Relaxed structures from a DFT study of an O vacancy near the interface of amorphous HfO2 on amorphous In3GaZn2O8

They can include metastable forms and reference structures, such as a clean host or a free molecule. Learned potentials proposed many of the starting structures, and made any amorphous part.

A periodic cell (Ga10Hf40In30O159Zn20, charge +2), relaxed in r2SCAN:
259
Lattice="11 0 0 0 11 0 0 0 26.6804" pbc="T T T"
In 1.699 9.212 0.221
O 4.231 5.662 0.38
O 10.278 5.192 0.512
O 5.135 10.864 0.483
Ga 0.808 4.062 0.739
O 3.47 8.24 0.753
In 9.549 1.795 0.963
O 0.42 7.597 0.976
Zn 5.058 1.778 1.068
O 6.948 5.282 1.395
O 8.841 7.285 1.384
Zn 6.863 7.364 1.386
O 7.338 9.559 1.472
In 9.556 9.33 1.742
O 0.544 2.587 1.907
O 0.67 10.09 1.865
In 1.806 0.904 2.006
O 1.824 5.048 1.98
In 4.794 9.482 2.045
In 8.861 5.219 2.222
In 3.632 6.439 2.166
Zn 7.193 0.311 2.38
O 3.54 2.101 2.381
Zn 5.91 4.063 2.436
Ga 0.748 6.505 2.437
O 9.197 0.325 2.457
O 6.411 2.208 2.473
O 9.105 3.159 2.715
O 5.36 7.563 2.736
O 3.074 10.401 2.95
Zn 3.017 3.716 3.304
O 2.112 7.364 3.3
O 4.575 4.952 3.465
O 10.437 5.905 3.53
O 5.729 10.671 3.58
In 1.486 9.258 3.744
Zn 4.2 0.853 3.848
O 10.213 9.014 3.836
Zn 7.721 2.422 3.952
In 10.971 3.322 3.959
O 0.676 1.173 4.209
O 7.874 5.584 4.182
In 9.9 0.055 4.514
In 5.755 6.545 4.659
In 9.194 7.317 4.67
O 1.823 3.929 4.754
O 7.249 8.077 4.827
O 7.966 0.655 4.908
In 6.609 9.904 5.367
O 3.458 1.337 5.496
O 9.773 3.621 5.599
O 3.813 6.893 5.648
O 7.029 3.075 5.654
Ga 8.069 4.628 5.825
O 1.822 9.287 5.779
In 1.505 1.101 6.229
In 2.597 5.227 6.211
O 4.713 9.696 6.338
O 6.317 5.494 6.352
O 10.621 0.014 6.503
O 9.877 7.915 6.525
Ga 3.338 8.44 6.533
Ga 4.233 0.405 6.913
In 7.617 1.418 6.945
Zn 5.49 3.573 6.879
Zn 0.287 9.145 6.995
O 7.471 10.343 7.21
O 5.557 1.554 7.403
O 8.825 5.301 7.399
O 0.991 5.514 7.441
O 3.817 4.224 7.498
In 10.561 3.956 7.651
O 2.708 0.281 7.901
O 0.832 2.231 7.903
Ga 9.138 7.032 7.928
O 9.062 2.317 8.068
Zn 6.356 6.051 8.167
O 2.826 8.075 8.267
In 10.287 0.571 8.568
O 7.534 7.546 8.737
O 6.328 4.071 8.79
O 0.474 9.757 8.852
Zn 1.453 6.701 8.952
In 7.025 9.667 9.105
Zn 2.117 1.929 9.346
O 10.413 7.011 9.265
Zn 5.414 1.305 9.424
In 2.613 9.787 9.525
In 4.305 4.452 9.559
O 4.978 10.37 9.591
O 7.282 1.204 9.715
O 9.042 10.031 9.742
In 8.004 3.349 9.762
O 10.033 4.235 9.781
O 5.27 6.424 9.806
O 3.975 2.43 9.873
O 2.635 5.645 10.222
Ga 10.5 8.79 10.253
O 10.42 1.197 10.524
O 2.3 0.45 10.743
O 1.33 8.025 10.698
Ga 9.798 5.9 10.768
In 7.008 7.061 10.998
In 3.75 7.204 11.062
O 1.649 2.963 11.178
O 8.004 5.256 11.162
O 6.666 9.101 11.191
In 8.518 0.562 11.268
O 9.176 7.657 11.318
In 10.603 3.033 11.577
O 3.544 9.155 11.589
Ga 5.151 10.13 11.562
O 8.495 2.694 11.784
Zn 0.751 0.389 11.853
In 3.551 1.918 11.924
O 4.055 4.076 12.071
In 2.026 4.793 12.1
O 10.796 9.696 12.08
O 5.436 0.899 12.237
O 10.858 5.233 12.178
O 5.374 6.768 12.509
In 1.342 8.354 12.777
Zn 8.085 4.231 12.913
In 9.136 8.786 13.097
O 8.112 10.737 13.109
O 10.819 1.526 13.168
Ga 4.99 5.106 13.234
O 2.575 6.599 13.194
O 2.613 1.017 13.588
O 5.219 9.862 13.651
O 6.417 4.125 13.786
O 10.716 7.5 13.881
Zn 5.877 8.049 13.938
O 1.231 3.935 13.952
O 7.721 7.663 14.017
Hf 6.367 0.428 14.217
Zn 3.393 10.375 14.316
Hf 10.975 5.583 14.379
O 9.183 4.636 14.462
Zn 9.732 0.771 14.655
Hf 1.177 2.049 14.701
O 2.227 8.806 14.668
O 4.329 5.302 14.982
O 5.238 1.973 15.095
Hf 3.139 6.998 15.297
O 0.431 10.995 15.425
O 8.075 0.455 15.495
Zn 8.308 6.709 15.534
O 4.896 7.978 15.623
O 10.432 2.5 15.688
Hf 5.833 3.927 15.742
O 1.511 5.904 15.828
O 5.773 10.758 16.118
O 2.492 2.448 16.223
O 10.024 5.983 16.297
O 3.094 10.777 16.278
O 7.504 2.863 16.445
O 6.976 5.463 16.387
Hf 9.284 3.921 16.521
Hf 1.364 9.778 16.649
Hf 4.335 1.242 16.809
O 7.673 8.013 16.955
Hf 5.826 8.96 17.123
O 2.494 7.866 17.253
Hf 7.83 1.015 17.381
O 4.7 3.492 17.377
O 10.794 8.365 17.353
Hf 0.701 6.502 17.618
O 0.17 4.176 17.671
Hf 2.086 3.418 17.897
O 9.491 10.759 17.903
O 5.955 1.287 18.278
O 9.319 2.236 18.259
Hf 6.952 6.027 18.337
O 5.278 7.385 18.342
Hf 9.015 8.83 18.297
O 8.603 4.734 18.363
O 7.211 10.044 18.436
O 4.508 9.906 18.513
O 1.296 10.726 18.475
O 3.4 1.921 18.664
O 2.265 5.28 18.694
O 0.987 2.229 19.138
Hf 10.579 0.818 19.207
Hf 3.63 8.165 19.33
Hf 5.285 2.994 19.416
O 8.1 7.289 19.418
Hf 10.059 3.869 19.534
O 5.984 4.858 19.505
O 10.739 5.977 19.455
O 1.572 7.775 19.728
Hf 2.544 0.676 20.048
Hf 5.933 10.675 19.982
O 9.96 8.82 20.172
O 6.977 2.502 20.379
Hf 1.613 5.845 20.624
O 4.604 1.06 20.699
O 3.709 6.618 20.665
O 2.784 9.752 20.742
O 9.868 2.129 20.785
O 0.564 0.171 20.934
Hf 9.392 6.779 20.873
O 5.161 9.037 20.916
O 0.648 4.055 21.007
O 8.931 4.819 21.09
O 4.371 3.658 21.153
Hf 0.765 9.086 21.206
O 7.501 10.617 21.191
O 2.35 1.875 21.701
Hf 7.497 3.57 21.907
O 0.208 6.981 21.882
Hf 0.421 2.266 22.106
Hf 4.46 5.448 22.175
O 8.188 7.513 22.318
O 6.53 5.276 22.502
O 2.373 5.657 22.51
Hf 4.211 2.117 22.645
Hf 3.971 9.12 22.58
Hf 8.28 9.572 22.596
O 2.03 8.574 22.811
O 10.283 9.41 22.793
O 4.231 0.004 23.111
O 6.255 2.363 23.162
O 4.899 7.35 23.305
O 8.808 3.029 23.402
O 4.062 4.014 23.592
O 0.623 0.689 23.712
Hf 1.372 6.867 23.761
O 0.441 3.268 23.857
Hf 6.955 6.835 23.883
O 8.667 0.09 24.07
O 7.147 8.896 24.139
O 3.242 1.817 24.552
Hf 7.525 1.755 24.69
O 10.882 5.933 24.725
Hf 10.482 10.274 24.669
O 6.114 0.296 24.924
Hf 9.779 4.175 24.852
O 3.751 9.159 24.876
O 2.777 6.255 25.027
O 5.635 5.693 25.063
O 8.422 6.109 25.104
O 0.558 8.495 25.203
Hf 4.129 0.087 25.255
Hf 1.227 1.811 25.29
Hf 3.856 4.254 25.569
Hf 4.376 7.322 25.709
O 8.112 3.385 25.813
O 9.193 9.123 26.093
Hf 7.181 9.919 26.08
O 10.912 0.451 26.233
O 10.638 2.918 26.184
Hf 9.996 7.118 26.222
O 5.272 3.053 26.326
O 2.139 3.494 26.276
Zn 6.709 4.604 26.285
O 6.16 8.09 26.347
O 2.432 0.291 26.534
O 7.973 0.834 26.593

A periodic cell (Ga10Hf40In30O159Zn20), relaxed in r2SCAN:
259
Lattice="11 0 0 0 11 0 0 0 26.6804" pbc="T T T"
In 1.688 9.213 0.234
O 4.196 5.622 0.342
O 10.259 5.127 0.401
O 5.136 10.808 0.461
Ga 0.8 4.036 0.738
O 3.473 8.212 0.725
O 0.428 7.54 0.94
In 9.532 1.767 0.981
Zn 5.035 1.738 1.06
O 8.844 7.238 1.321
Zn 6.856 7.342 1.337
O 6.912 5.254 1.379
O 7.33 9.492 1.424
In 9.573 9.277 1.759
O 0.503 2.571 1.884
O 0.682 10.043 1.888
O 1.816 5.01 1.989
In 1.756 0.885 2.125
In 4.766 9.452 2.062
In 8.843 5.196 2.178
In 3.645 6.381 2.152
Zn 7.204 0.231 2.4
O 9.191 0.274 2.449
O 3.518 2.081 2.366
Ga 0.763 6.493 2.436
O 6.373 2.141 2.476
Zn 5.927 4.017 2.467
O 9.064 3.14 2.695
O 5.369 7.524 2.7
O 3.082 10.375 3.001
O 2.142 7.326 3.299
Zn 3.017 3.669 3.363
O 4.568 4.914 3.475
O 10.45 5.815 3.494
O 5.754 10.608 3.593
Zn 4.27 0.858 3.808
O 10.234 8.954 3.838
In 1.526 9.206 3.844
Zn 7.716 2.361 3.935
In 10.934 3.39 3.942
O 7.868 5.565 4.15
O 0.675 1.226 4.188
In 9.949 0.017 4.529
In 5.758 6.519 4.649
In 9.203 7.286 4.689
O 1.822 3.829 4.844
O 8.003 0.624 4.918
O 7.243 8.031 4.887
O 3.514 1.376 5.446
In 6.644 9.878 5.406
O 7.039 3.049 5.631
O 9.777 3.674 5.629
O 3.867 6.861 5.738
Ga 8.065 4.62 5.804
O 1.881 9.114 5.891
In 1.534 1.356 6.187
In 2.606 5.214 6.231
O 6.309 5.434 6.336
O 4.744 9.698 6.41
O 10.727 0.083 6.522
O 9.874 7.984 6.534
Ga 3.423 8.393 6.652
Zn 5.486 3.551 6.848
Ga 4.242 0.433 6.866
In 7.648 1.424 6.932
Zn 0.305 9.197 7.007
O 7.519 10.354 7.243
O 5.581 1.547 7.413
O 8.785 5.363 7.399
O 0.992 5.574 7.444
O 3.801 4.155 7.508
In 10.534 4.026 7.667
O 2.71 0.408 7.856
O 0.841 2.341 7.935
Ga 9.123 7.102 7.922
O 9.066 2.335 8.095
Zn 6.473 6.015 8.135
O 2.997 8.089 8.476
In 10.339 0.606 8.57
O 6.361 4.04 8.784
O 7.531 7.59 8.754
O 0.54 9.765 8.898
Zn 1.389 6.692 8.988
In 7.052 9.721 9.136
O 10.38 7.038 9.269
Zn 5.424 1.325 9.414
Zn 2.12 2.068 9.375
In 4.356 4.45 9.54
In 2.651 9.983 9.459
O 4.924 10.404 9.621
O 5.344 6.389 9.74
O 7.284 1.166 9.751
In 8.022 3.342 9.781
O 10.034 4.271 9.803
O 9.094 10.046 9.767
O 4.003 2.454 9.912
O 2.683 5.648 10.181
Ga 10.531 8.795 10.283
O 10.451 1.244 10.53
In 3.753 7.392 10.603
O 2.304 0.541 10.766
Ga 9.795 5.937 10.788
O 1.268 7.884 10.759
In 6.995 7.082 11.016
O 1.662 3.04 11.184
O 8.002 5.283 11.179
O 6.603 9.111 11.168
In 8.569 0.58 11.28
O 9.165 7.688 11.341
In 10.626 3.079 11.608
O 3.473 9.161 11.595
Ga 5.101 10.149 11.583
O 8.514 2.714 11.807
Zn 0.758 0.409 11.865
In 3.562 1.974 11.956
O 4.048 4.101 12.114
In 2.054 4.885 12.072
O 10.844 9.707 12.097
O 10.866 5.271 12.193
O 5.428 0.919 12.251
O 5.261 6.833 12.441
In 1.397 8.361 12.792
Zn 8.142 4.281 12.927
In 9.152 8.805 13.115
O 8.086 10.709 13.073
O 10.824 1.543 13.181
Ga 5.005 5.178 13.205
O 2.287 6.51 13.45
O 2.632 1.047 13.612
O 5.194 9.876 13.646
O 6.448 4.209 13.755
O 1.239 3.935 13.943
O 10.706 7.573 13.949
Zn 5.831 8.049 13.897
O 7.687 7.675 13.988
Hf 6.373 0.44 14.184
Hf 0.089 5.657 14.394
Zn 3.397 10.403 14.352
O 9.253 4.708 14.463
Zn 9.77 0.799 14.695
Hf 1.194 2.085 14.702
O 2.258 8.821 14.721
O 4.379 5.345 14.983
O 5.273 2.01 15.063
O 0.473 0.02 15.414
O 8.079 0.494 15.432
Hf 3.138 6.98 15.36
Zn 8.356 6.726 15.475
O 4.905 7.999 15.623
O 10.437 2.518 15.713
Hf 5.884 3.958 15.71
O 1.554 5.839 15.954
O 5.796 10.793 16.11
O 2.494 2.484 16.24
O 10.065 6.017 16.325
O 3.117 10.825 16.308
O 7.548 2.88 16.421
O 7.063 5.467 16.38
Hf 9.3 3.973 16.503
Hf 1.389 9.803 16.639
Hf 4.37 1.309 16.796
O 7.685 8.008 16.947
Hf 5.844 8.979 17.104
Hf 7.843 1.018 17.343
O 4.78 3.472 17.329
O 2.547 7.859 17.299
O 10.849 8.374 17.323
O 0.105 4.125 17.722
Hf 0.702 6.517 17.674
O 9.546 10.779 17.69
Hf 1.992 3.368 17.933
Hf 9.068 8.898 18.225
O 5.968 1.303 18.276
Hf 7.041 6.087 18.31
O 9.269 2.133 18.365
O 8.609 4.706 18.387
O 5.335 7.414 18.351
O 7.255 10.082 18.412
O 4.535 9.897 18.504
O 1.319 10.685 18.495
O 3.408 1.974 18.673
O 2.245 5.22 18.722
O 0.928 2.121 19.145
Hf 10.52 0.627 19.282
Hf 3.634 8.156 19.305
Hf 5.322 3.042 19.385
O 5.996 4.911 19.4
O 8.255 7.344 19.427
O 10.713 5.959 19.471
Hf 10.027 3.746 19.552
O 1.54 7.749 19.692
Hf 2.558 0.685 20.03
O 10.043 9.377 19.982
Hf 5.936 10.683 19.963
O 7 2.563 20.37
Hf 1.585 5.824 20.616
O 4.618 1.055 20.689
O 3.695 6.614 20.65
O 2.806 9.723 20.696
O 9.88 2.026 20.838
Hf 9.357 6.62 20.93
O 5.191 9.045 20.922
O 0.692 0.202 21.003
O 0.621 4.025 20.979
O 8.925 4.734 21.139
O 4.485 3.683 21.162
Hf 0.774 9.115 21.156
O 7.491 10.666 21.18
O 2.393 1.946 21.66
O 0.16 7.021 21.829
Hf 7.412 3.561 21.972
Hf 0.451 2.221 22.11
Hf 4.44 5.473 22.198
O 8.193 7.522 22.308
O 6.52 5.319 22.494
O 2.333 5.658 22.489
Hf 4.205 2.113 22.637
Hf 3.972 9.12 22.563
Hf 8.271 9.596 22.565
O 10.279 9.409 22.729
O 2.025 8.574 22.773
O 4.203 0.007 23.094
O 6.229 2.35 23.19
O 4.872 7.342 23.29
O 8.757 3.035 23.43
O 4.011 4.012 23.563
O 0.65 0.662 23.708
Hf 1.351 6.886 23.749
O 0.42 3.238 23.848
Hf 6.937 6.866 23.919
O 8.681 0.094 24.031
O 7.107 8.934 24.074
O 3.251 1.824 24.548
O 10.842 5.929 24.642
Hf 10.482 10.238 24.64
Hf 7.531 1.738 24.713
O 3.765 9.145 24.845
O 6.111 0.286 24.91
Hf 9.786 4.144 24.878
O 5.598 5.646 25.021
O 2.749 6.254 24.992
O 8.399 6.094 25.088
Hf 4.123 0.072 25.247
O 0.563 8.469 25.175
Hf 1.228 1.756 25.313
Hf 3.844 4.2 25.549
Hf 4.348 7.293 25.693
O 8.101 3.361 25.846
O 9.168 9.072 26.001
Hf 7.173 9.893 26.055
O 10.927 0.359 26.215
O 10.615 2.822 26.157
O 2.107 3.486 26.247
Hf 9.992 7.102 26.181
O 6.205 7.992 26.215
O 5.26 3.001 26.296
Zn 6.681 4.582 26.269
O 2.44 0.278 26.506
O 7.993 0.782 26.561

A periodic cell (Ga10Hf40In30O159Zn20), relaxed in r2SCAN:
259
Lattice="11 0 0 0 11 0 0 0 26.6804" pbc="T T T"
In 1.689 9.218 0.242
O 10.252 5.131 0.417
O 4.205 5.635 0.354
O 5.143 10.812 0.454
Ga 0.793 4.041 0.739
O 3.476 8.222 0.73
In 9.545 1.755 0.978
O 0.426 7.544 0.953
Zn 5.032 1.739 1.064
O 8.838 7.244 1.331
Zn 6.854 7.339 1.337
O 6.914 5.25 1.38
O 7.324 9.509 1.428
In 9.569 9.277 1.766
O 0.501 2.569 1.876
O 0.681 10.048 1.894
O 1.814 5.011 1.99
In 1.759 0.888 2.122
In 4.777 9.457 2.061
In 8.842 5.195 2.184
In 3.643 6.39 2.159
Zn 7.205 0.237 2.422
O 3.518 2.083 2.373
Ga 0.761 6.492 2.445
O 9.191 0.274 2.451
O 6.375 2.142 2.476
Zn 5.921 4.018 2.467
O 9.068 3.137 2.694
O 5.373 7.527 2.704
O 3.084 10.375 2.995
O 2.139 7.326 3.306
Zn 3.011 3.676 3.358
O 4.566 4.917 3.477
O 10.448 5.815 3.503
O 5.749 10.609 3.604
Zn 4.264 0.858 3.815
O 10.233 8.954 3.844
In 1.527 9.21 3.844
Zn 7.718 2.369 3.936
In 10.931 3.386 3.946
O 0.674 1.226 4.191
O 7.864 5.561 4.155
In 9.947 0.017 4.531
In 5.756 6.516 4.653
In 9.201 7.285 4.692
O 1.818 3.833 4.841
O 7.999 0.623 4.915
O 7.241 8.028 4.893
In 6.641 9.873 5.413
O 3.507 1.369 5.455
O 7.031 3.046 5.632
O 9.769 3.665 5.632
O 3.862 6.856 5.74
Ga 8.059 4.617 5.809
O 1.879 9.117 5.891
In 1.528 1.345 6.194
In 2.602 5.208 6.236
O 6.304 5.43 6.341
O 4.742 9.692 6.417
O 10.72 0.078 6.525
O 9.87 7.978 6.54
Ga 3.418 8.388 6.653
Ga 4.238 0.426 6.873
In 7.644 1.421 6.927
Zn 5.481 3.546 6.854
Zn 0.301 9.192 7.007
O 7.52 10.351 7.246
O 5.579 1.54 7.419
O 8.78 5.358 7.403
O 0.985 5.565 7.445
O 3.796 4.15 7.514
In 10.526 4.017 7.671
O 2.707 0.4 7.864
O 0.834 2.333 7.939
Ga 9.116 7.097 7.926
O 9.056 2.326 8.1
Zn 6.464 6.01 8.141
O 2.99 8.08 8.475
In 10.329 0.598 8.575
O 6.354 4.032 8.789
O 7.523 7.587 8.759
O 0.531 9.758 8.897
Zn 1.381 6.683 8.988
In 7.049 9.721 9.141
O 10.373 7.029 9.273
Zn 5.42 1.316 9.419
Zn 2.114 2.055 9.377
In 4.35 4.439 9.548
In 2.643 9.969 9.463
O 4.926 10.391 9.628
O 5.337 6.383 9.743
O 7.278 1.152 9.767
In 8.013 3.329 9.787
O 10.023 4.261 9.806
O 9.088 10.04 9.775
O 3.997 2.441 9.917
O 2.674 5.636 10.182
Ga 10.523 8.788 10.284
O 10.442 1.235 10.534
In 3.742 7.38 10.605
O 2.297 0.529 10.766
Ga 9.782 5.926 10.79
O 1.268 7.883 10.752
In 6.99 7.081 11.019
O 1.652 3.025 11.187
O 7.99 5.276 11.185
O 6.621 9.119 11.189
In 8.564 0.568 11.296
O 9.159 7.678 11.344
In 10.616 3.069 11.613
O 3.473 9.152 11.594
Ga 5.101 10.14 11.589
O 8.504 2.706 11.812
Zn 0.753 0.399 11.869
In 3.552 1.958 11.962
O 4.04 4.089 12.108
In 2.045 4.868 12.073
O 10.832 9.697 12.095
O 10.858 5.261 12.191
O 5.422 0.911 12.27
O 5.255 6.824 12.44
In 1.387 8.351 12.785
Zn 8.125 4.271 12.932
In 9.149 8.79 13.123
O 8.118 10.732 13.127
O 10.801 1.524 13.181
Ga 4.994 5.168 13.201
O 2.28 6.498 13.44
O 2.603 1.019 13.604
O 5.192 9.861 13.64
O 6.43 4.194 13.761
O 1.219 3.911 13.941
O 10.703 7.559 13.944
Zn 5.827 8.033 13.899
O 7.683 7.662 13.992
Hf 6.357 0.424 14.209
Zn 3.388 10.384 14.345
Hf 0.075 5.641 14.39
O 9.247 4.678 14.462
Zn 9.72 0.766 14.672
Hf 1.164 2.062 14.703
O 2.241 8.814 14.706
O 4.35 5.329 14.972
O 5.261 1.997 15.076
Hf 3.119 6.976 15.347
O 0.406 10.982 15.431
O 8.056 0.456 15.512
Zn 8.339 6.721 15.496
O 4.887 7.98 15.613
O 10.423 2.489 15.712
Hf 5.851 3.952 15.71
O 1.552 5.82 15.947
O 5.725 10.759 16.09
O 2.494 2.476 16.213
O 10.057 6.017 16.305
O 3.071 10.82 16.296
O 7.525 2.886 16.427
O 7.007 5.476 16.361
Hf 9.303 3.955 16.506
Hf 1.359 9.785 16.647
Hf 4.335 1.283 16.791
O 7.676 8.015 16.943
Hf 5.82 8.966 17.101
O 4.722 3.5 17.346
O 2.49 7.873 17.276
Hf 7.838 1.048 17.388
O 10.79 8.385 17.365
O 0.148 4.176 17.694
Hf 0.692 6.522 17.662
Hf 2.064 3.437 17.887
O 9.487 10.774 17.909
O 5.956 1.302 18.261
O 9.31 2.246 18.282
Hf 6.963 6.046 18.309
O 5.276 7.394 18.323
Hf 9.005 8.845 18.294
O 8.601 4.75 18.352
O 7.202 10.057 18.408
O 4.507 9.902 18.502
O 1.291 10.727 18.478
O 3.401 1.95 18.654
O 2.266 5.273 18.72
O 0.989 2.224 19.127
Hf 10.578 0.823 19.218
Hf 3.627 8.164 19.326
Hf 5.289 3.018 19.4
O 8.094 7.303 19.416
Hf 10.039 3.872 19.546
O 5.967 4.884 19.456
O 10.727 5.979 19.465
O 1.563 7.767 19.717
Hf 2.545 0.687 20.032
Hf 5.922 10.672 19.962
O 9.95 8.828 20.168
O 6.986 2.549 20.361
Hf 1.606 5.839 20.637
O 4.607 1.064 20.679
O 3.71 6.628 20.668
O 2.786 9.755 20.72
O 9.874 2.126 20.792
O 0.57 0.171 20.932
Hf 9.379 6.79 20.884
O 5.167 9.04 20.907
O 0.638 4.055 21.002
O 4.392 3.67 21.144
O 8.917 4.831 21.086
O 7.511 10.623 21.145
Hf 0.766 9.09 21.194
O 2.349 1.884 21.685
Hf 7.483 3.588 21.922
O 0.205 6.986 21.872
Hf 0.42 2.265 22.125
Hf 4.46 5.46 22.191
O 8.185 7.512 22.332
O 6.527 5.295 22.507
O 2.368 5.662 22.508
Hf 4.209 2.117 22.634
Hf 3.974 9.119 22.576
Hf 8.283 9.582 22.563
O 2.03 8.581 22.792
O 10.29 9.398 22.769
O 4.224 0.007 23.09
O 6.251 2.362 23.144
O 4.883 7.345 23.291
O 8.813 3.03 23.382
O 4.04 4.004 23.571
O 0.614 0.69 23.705
Hf 1.359 6.88 23.759
O 0.447 3.275 23.852
Hf 6.94 6.865 23.926
O 8.684 0.098 24.009
O 7.11 8.943 24.079
O 3.24 1.817 24.534
Hf 7.541 1.742 24.666
O 10.86 5.934 24.675
Hf 10.473 10.247 24.66
O 3.773 9.15 24.845
O 6.112 0.309 24.906
Hf 9.784 4.161 24.87
O 5.599 5.655 25.031
O 2.761 6.248 25.008
O 8.412 6.107 25.093
Hf 4.126 0.08 25.244
O 0.566 8.479 25.188
Hf 1.229 1.765 25.31
Hf 3.834 4.223 25.553
Hf 4.356 7.302 25.701
O 8.076 3.381 25.776
O 9.167 9.087 26.015
O 10.6 2.832 26.144
Hf 7.168 9.914 26.06
O 10.937 0.373 26.229
O 2.102 3.492 26.248
Hf 9.992 7.109 26.192
O 6.21 8.003 26.223
O 5.234 3.019 26.316
Zn 6.664 4.572 26.277
O 2.445 0.284 26.505
O 8.008 0.799 26.536
